Relaxed surfaces of Y2CuTe (Cmcm)

Miller indices refer to the conventional cell with roughly a = 4.1 Å, b = 22.9 Å, c = 4.4 Å. A slab's termination, or an adsorbate's site, needn't be the most stable one. Unless it was free, the lattice is the bulk crystal's, which may come from another functional.

A (010) slab (2 Cu, 2 Te and 4 Y atoms), relaxed in RPBE:
8
Lattice="4.1158 0 0 0 4.4317 0 0 0 24.3627" pbc="T T F"
Te 0 1.108 7.572
Y 2.058 3.324 8.525
Y 0 1.108 10.802
Cu 2.058 3.324 11.424
Cu 2.058 1.108 12.938
Y 0 3.324 13.561
Y 2.058 1.108 15.837
Te 0 3.324 16.791

A (010) slab with CO added as an adsorbate (1 C, 4 Cu, 1 O, 4 Te and 8 Y atoms), relaxed in RPBE with the first 10 atoms held:
18
Lattice="4.1158 4.4317 0 -4.1158 4.4317 0 0 0 24.3627" pbc="T T F"
Te 0 1.108 6.322
Te 0 5.54 6.322
Y -2.058 3.324 7.275
Y 2.058 3.324 7.275
Y 0 1.108 9.552
Y 0 5.54 9.552
Cu -2.058 3.324 10.174
Cu 2.058 3.324 10.174
Cu -2.058 5.54 11.688
Cu 2.058 5.54 11.688
Y 0.001 3.323 12.322
Y 0.001 7.756 12.322
Y 2.061 5.54 14.568
Y -2.056 5.54 14.739
Te 0.002 3.324 15.512
Te 0.002 7.755 15.512
C -2.055 5.54 17.241
O -2.054 5.54 18.391

A (010) slab with CO added as an adsorbate (1 C, 4 Cu, 1 O, 4 Te and 8 Y atoms), relaxed in RPBE with the first 10 atoms held:
18
Lattice="4.1158 4.4317 0 -4.1158 4.4317 0 0 0 24.3627" pbc="T T F"
Te 0 1.108 6.322
Te 0 5.54 6.322
Y -2.058 3.324 7.275
Y 2.058 3.324 7.275
Y 0 1.108 9.552
Y 0 5.54 9.552
Cu -2.058 3.324 10.174
Cu 2.058 3.324 10.174
Cu -2.058 5.54 11.688
Cu 2.058 5.54 11.688
Y 0 3.324 12.309
Y 0 7.756 12.309
Y -2.058 5.54 14.586
Y 2.058 5.54 14.586
Te 0 3.324 15.537
Te 0 7.756 15.539
C 0 3.225 20.128
O 0 4.358 20.252
